Relaxed structures from a DFT study of one Co atom on free-standing monolayer h-BN with a single B vacancy, at 2% biaxial tension

They can include metastable forms and reference structures, such as a clean host or a free molecule. Learned potentials proposed many of the starting structures, and made any amorphous part.

A slab (B35CoN36, net moment 2 μB), relaxed in r2SCAN+rVV10:
72
Lattice="15.2964 0 0 -7.6482 13.247 0 0 0 14" pbc="T T F"
B 5.132 0.003 6.617
B 7.647 0.003 6.593
B 10.161 0.003 6.617
N 5.109 1.475 6.629
N 7.647 1.474 6.601
N 10.185 1.475 6.629
B 6.377 2.212 6.611
B 8.917 2.212 6.611
N -1.299 3.738 6.648
N 1.296 3.738 6.648
N 3.831 3.688 6.628
N 6.375 3.682 6.611
N 8.918 3.682 6.611
N 11.462 3.688 6.628
B -0.001 4.448 6.631
B 2.567 4.445 6.616
B 5.103 4.418 6.611
B 7.647 4.416 6.609
B 10.19 4.418 6.611
B 12.726 4.445 6.616
N -2.557 5.904 6.59
N -0.001 5.907 6.593
N 2.554 5.904 6.591
N 5.099 5.887 6.601
N 7.647 5.884 6.61
N 10.194 5.887 6.6
B -1.278 6.633 6.587
B 1.276 6.633 6.587
B 3.825 6.622 6.592
B 6.374 6.618 6.611
B 8.92 6.618 6.61
B 11.468 6.622 6.592
N -3.815 8.083 6.59
N -1.273 8.097 6.581
N 1.27 8.097 6.581
N 3.812 8.083 6.591
N 6.369 8.084 6.628
N 8.924 8.084 6.628
B -2.544 8.825 6.587
B -0.001 8.832 6.58
B 2.541 8.825 6.587
B 5.082 8.8 6.617
B 10.212 8.8 6.616
N -5.061 10.255 6.648
N -2.534 10.294 6.594
N -0.001 10.3 6.581
N 2.531 10.294 6.594
N 5.058 10.255 6.648
B -3.797 11.023 6.631
B -1.267 11.037 6.587
B 1.264 11.037 6.588
B 3.795 11.023 6.632
N -3.763 12.502 6.648
N -1.259 12.509 6.591
N 1.257 12.509 6.592
N 3.761 12.502 6.649
B 3.832 2.214 6.665
B 11.461 2.214 6.666
B 7.647 8.821 6.665
N 2.562 1.48 6.756
N 12.732 1.48 6.756
B -1.306 2.29 6.785
B 1.304 2.29 6.785
N 7.647 10.287 6.756
B -6.319 10.972 6.786
B 6.317 10.972 6.786
B -5.014 13.233 6.786
B 5.012 13.233 6.786
N -0.001 1.714 6.966
N -6.165 12.39 6.969
N 6.162 12.39 6.968
Co -0.001 0.001 7.42
